Relaxed structures from a DFT study of the aqueous cleavage of the Si-N bond of Si(NH2)3-NHSiH3 (a cluster model of silicon nitride) by water (helped by H2SO4); 3 further explicit waters, its parts already together

They can include metastable forms and fragments. Learned potentials proposed many of the starting structures.

The reactants' complex (20 H, 4 N, 8 O, 1 S and 2 Si atoms, singlet), relaxed in B3LYP-D4 in a continuum of water:
35
pbc="F F F"
N 0.014 -0.966 -1.202
Si -0.802 -1.095 0.404
N -1.415 0.605 0.566
N -1.97 -2.276 0.22
N 0.236 -1.358 1.691
Si 0.813 -2.872 2.341
O 1.832 0.973 2.452
O 2.365 3.503 -0.817
S 1.214 2.594 -0.858
O 0.623 2.447 0.518
O 1.649 1.233 -1.317
O 0.16 3.098 -1.775
O 3.407 -0.154 0.366
O -2.231 1.832 -1.856
O -1.927 -0.532 -3.157
H 0.656 -0.126 -1.267
H -0.672 -0.875 -2
H -0.634 1.316 0.668
H -1.949 0.944 -0.268
H -2.429 -2.469 -0.669
H -2.483 -2.661 1.01
H 0.722 -0.53 2.073
H -0.194 -3.504 3.23
H 1.119 -3.822 1.243
H 2.038 -2.575 3.117
H 2.007 1.479 3.259
H 1.443 1.612 1.805
H 0.591 -1.795 -1.398
H 3.036 0.145 1.22
H 2.846 0.321 -0.285
H -2.03 0.714 1.383
H -2.952 2.473 -1.946
H -1.386 2.355 -1.871
H -2.116 0.381 -2.826
H -1.581 -0.414 -4.055

The products' complex (20 H, 4 N, 8 O, 1 S and 2 Si atoms, singlet), relaxed in B3LYP-D4 in a continuum of water:
35
pbc="F F F"
N 0.706 1.801 -1.357
Si -0.418 1.114 -0.042
N -1.923 1.693 -1.116
N 1.145 0.534 0.885
N 0.156 -0.965 3.212
Si -1.38 -0.442 3.83
O -1.039 -0.391 -0.158
O 3.149 -2.277 -2.894
S 2.146 -1.458 -2.193
O 2.382 -0.007 -2.47
O 2.256 -1.668 -0.71
O 0.77 -1.817 -2.632
O -1.091 0.061 -3.382
O -0.712 2.187 1.175
O 0.171 -2.659 0.637
H 0.237 2.256 -2.147
H 1.334 2.51 -0.956
H -1.973 2.699 -1.311
H -1.863 1.195 -2.024
H 1.677 -0.187 0.362
H 0.862 0.089 1.791
H 0.149 -1.794 2.61
H -1.987 -1.355 4.84
H -1.197 0.883 4.471
H -2.317 -0.334 2.689
H 0.914 -1.054 3.891
H 1.347 1.067 -1.789
H 1.795 1.291 1.119
H -0.596 -1.208 0.193
H -0.392 -0.588 -3.117
H -0.732 0.509 -4.162
H -1.502 2.746 1.145
H -0.238 -3.417 0.193
H -2.817 1.428 -0.688
H 0.982 -2.442 0.104

An intermediate (20 H, 4 N, 8 O, 1 S and 2 Si atoms, singlet), relaxed in B3LYP-D4 in a continuum of water:
35
pbc="F F F"
N -0.058 0.261 2.804
Si 0.618 -0.32 1.067
N -1.091 -0.056 0.389
N 1.141 -0.761 -0.769
N 1.004 -1.878 1.658
Si 1.687 -3.317 0.954
O 1.631 0.968 1.093
O 0.063 3.88 -2.45
S 0.249 2.715 -1.578
O -0.923 2.554 -0.656
O 0.367 1.458 -2.387
O 1.489 2.854 -0.76
O -1.763 0.169 -3.441
O -1.45 -1.911 -1.726
O -0.888 2.964 2.075
H -0.429 1.227 2.709
H -0.794 -0.318 3.223
H -1.84 -0.096 1.089
H -1.155 0.894 -0.054
H 0.646 -1.558 -1.189
H 2.148 -0.935 -0.852
H 0.821 -2.01 2.654
H 3.027 -3.054 0.37
H 1.801 -4.318 2.038
H 0.829 -3.85 -0.134
H -1.773 3.28 2.312
H 0.702 0.312 3.49
H 0.942 0.039 -1.409
H 1.66 1.645 0.36
H -1 0.703 -3.1
H -1.576 0.03 -4.381
H -1.632 -1.245 -2.438
H -2.226 -2.491 -1.701
H -1.336 -0.755 -0.349
H -0.89 2.919 1.09

An intermediate (20 H, 4 N, 8 O, 1 S and 2 Si atoms, singlet), relaxed in B3LYP-D4 in a continuum of water:
35
pbc="F F F"
N 1.155 1.028 -0.544
Si 1.05 0.013 1.108
N 1.78 -1.537 0.185
N 0.185 1.588 1.9
N -0.713 -0.573 0.524
Si -1.679 -1.57 1.674
O 0.848 -0.936 2.526
O -0.694 -2.05 -1.853
S -0.009 -1.468 -3.045
O 0.182 -2.498 -4.081
O 1.321 -0.935 -2.598
O -0.825 -0.341 -3.582
O -2.203 1.922 0.163
O 2.61 0.639 1.474
O -1.164 2.017 -2.325
H 1.291 0.422 -1.379
H 0.338 1.606 -0.776
H 1.714 -1.506 -0.849
H 1.338 -2.412 0.484
H -0.689 1.889 1.441
H 0.819 2.393 1.887
H -0.673 -1.1 -0.383
H -1.025 -2.874 1.882
H -1.922 -0.814 2.915
H -2.975 -1.785 0.983
H -1.298 0.254 0.294
H 1.959 1.661 -0.508
H -0.047 1.425 2.884
H 1.164 -0.563 3.359
H -3.157 1.76 0.189
H -1.961 1.998 -0.796
H 3.054 0.203 2.214
H -1.5 2.63 -2.994
H 2.774 -1.63 0.415
H -1.05 1.144 -2.788

An intermediate (20 H, 4 N, 8 O, 1 S and 2 Si atoms, singlet), relaxed in B3LYP-D4 in a continuum of water:
35
pbc="F F F"
N -2.628 1.096 0.404
Si -0.956 0.168 0.782
N -0.173 1.183 -0.592
N -1.711 -1.316 0.458
N -0.753 0.909 2.316
Si 0.129 0.339 3.7
O -2.542 0.022 -2.364
O 0.974 -2.406 -0.94
S 0.701 -1.949 -2.347
O -0.743 -2.09 -2.648
O 1.521 -2.73 -3.283
O 1.063 -0.491 -2.431
O 2.796 0.716 0.94
O 3.514 0.297 -1.61
O 0.668 -0.702 0.929
H -2.587 2.117 0.502
H -3.393 0.778 1.008
H 0.279 0.569 -1.316
H -0.8 1.814 -1.1
H -1.189 -2.177 0.322
H -2.652 -1.393 0.086
H -1.401 1.663 2.543
H -0.111 -1.104 3.956
H 1.594 0.534 3.573
H -0.351 1.123 4.865
H -1.879 -0.704 -2.451
H -2.437 0.553 -3.167
H -2.898 0.891 -0.573
H 3.15 0.6 0.015
H 3.489 0.391 1.535
H 0.58 1.77 -0.212
H 3.747 1.088 -2.12
H 2.64 -0.001 -1.972
H 0.83 -1.414 0.2
H 1.53 -0.147 0.99

An intermediate (20 H, 4 N, 8 O, 1 S and 2 Si atoms, singlet), relaxed in B3LYP-D4 in a continuum of water:
35
pbc="F F F"
N 0.092 -1.615 0.843
Si 1.039 -0.54 -0.157
N 2.109 -0.08 1.457
N -0.14 -0.925 -1.676
N 2.438 -1.056 -1.037
Si 4.127 -1.172 -0.68
O -1.807 -0.102 2.275
O -3.284 1.571 -0.605
S -3.861 0.221 -0.508
O -5.217 0.138 -1.029
O -2.958 -0.793 -1.062
O -4.019 -0.093 1.032
O -0.503 2.309 1.985
O 0.626 1.075 -0.185
O -1.03 2.027 -2.072
H -0.49 -2.312 0.381
H -3.101 -0.088 1.524
H 2.615 -0.857 1.896
H 2.788 0.669 1.29
H -1.14 -0.782 -1.443
H -0.056 -1.895 -1.998
H 2.243 -1.381 -1.984
H 4.715 0.15 -0.33
H 4.394 -2.07 0.476
H 4.808 -1.708 -1.882
H -1.15 -0.654 1.765
H 0.558 -2.065 1.631
H 0.056 -0.334 -2.49
H -1.417 0.807 2.261
H -1.083 3.013 1.657
H -0.057 1.949 1.18
H -0.944 2.985 -2.185
H 0.055 1.425 -0.918
H 1.478 0.284 2.179
H -1.883 1.897 -1.592

An intermediate (20 H, 4 N, 8 O, 1 S and 2 Si atoms, singlet), relaxed in B3LYP-D4 in a continuum of water:
35
pbc="F F F"
N -0.263 -1.545 2.185
Si -0.072 -1.262 0.241
N -1.756 -0.267 0.288
N 0.014 -0.771 -1.647
N 1.544 -1.991 0.22
Si 3.06 -1.302 0.636
O -1 -2.659 -0.097
O -0.233 3.757 0.113
S -0.276 3.011 -1.172
O -1.528 2.196 -1.211
O -0.205 3.918 -2.322
O 0.898 2.059 -1.212
O -2.403 0.37 -3.034
O 0.73 0.372 0.675
O -0.286 2.11 2.289
H 0.23 -0.866 2.776
H -1.227 -1.586 2.531
H -2.087 -0.037 1.229
H -1.708 0.639 -0.217
H 0.543 0.091 -1.834
H -0.892 -0.637 -2.123
H 1.599 -2.948 -0.125
H 3.12 -0.806 2.038
H 4.088 -2.369 0.493
H 3.48 -0.167 -0.233
H 0.307 2.446 2.978
H 0.155 -2.455 2.399
H 0.497 -1.525 -2.141
H -0.524 -3.499 -0.066
H -2.162 0.599 -3.944
H -2.087 1.128 -2.487
H 0.365 0.949 1.428
H 0.882 1.048 -0.088
H -2.505 -0.813 -0.148
H -0.296 2.809 1.583

An intermediate (20 H, 4 N, 8 O, 1 S and 2 Si atoms, singlet), relaxed in B3LYP-D4 in a continuum of water:
35
pbc="F F F"
N -1.269 1.254 -1.591
Si -0.103 -0.194 -0.877
N -1.568 -0.527 0.432
N 0.88 -1.63 0.047
N 1.213 0.113 -2.036
Si 2.471 1.261 -1.84
O -0.943 -1.356 -1.871
O 1.766 0.457 2.455
S 0.655 -0.009 3.486
O -0.011 -1.169 2.872
O 1.393 -0.333 4.694
O -0.274 1.116 3.651
O -1.699 -3.818 -0.982
O 0.586 0.941 0.265
O -1.162 2.643 1.489
H -2.128 0.878 -2.003
H -1.55 1.973 -0.916
H -2.171 -1.304 0.151
H -2.183 0.28 0.57
H 0.745 -2.529 -0.422
H 1.883 -1.432 0.014
H -0.911 3.569 1.625
H 3.374 1.004 -0.683
H 3.321 1.206 -3.065
H 1.995 2.666 -1.706
H 1.271 -0.458 -2.877
H -0.772 1.739 -2.343
H 0.644 -1.766 1.04
H 0.001 1.67 0.573
H -2.617 -3.952 -1.26
H -1.452 -2.931 -1.342
H 1.335 0.646 1.53
H -0.916 2.184 2.324
H -1.201 -0.754 1.368
H -0.605 -1.438 -2.773

An intermediate (20 H, 4 N, 8 O, 1 S and 2 Si atoms, singlet), relaxed in B3LYP-D4 in a continuum of water:
35
pbc="F F F"
N -2.361 -1.723 1.246
Si -1.041 -1.136 0.357
N 0.163 -1.848 1.727
N -2.271 -0.405 -0.976
N -0.434 0.582 0.703
Si -1.391 1.612 1.856
O 2.371 2.825 -0.436
O 0.107 -0.565 -3.101
S 0.47 0.88 -2.98
O 0.327 1.556 -4.277
O -0.439 1.506 -1.965
O 1.876 0.99 -2.485
O 2.314 0.622 1.354
O -0.094 -1.843 -0.786
O 2.716 -0.994 -0.78
H -3.327 -1.654 0.941
H 2.176 2.24 -1.201
H 0.109 -2.873 1.747
H 1.147 -1.622 1.551
H -3.096 0.056 -0.576
H -2.628 -1.146 -1.589
H -0.358 1.07 -0.226
H -2.763 1.685 1.32
H -1.334 0.935 3.165
H -0.732 2.932 1.881
H 0.561 0.563 1.041
H -2.278 -2.265 2.102
H -1.805 0.295 -1.582
H 2.411 2.2 0.315
H 2.601 -0.024 0.654
H 2.75 0.355 2.176
H 2.465 -0.296 -1.435
H 1.907 -1.536 -0.719
H -0.043 -1.531 2.681
H -0.075 -1.444 -1.703
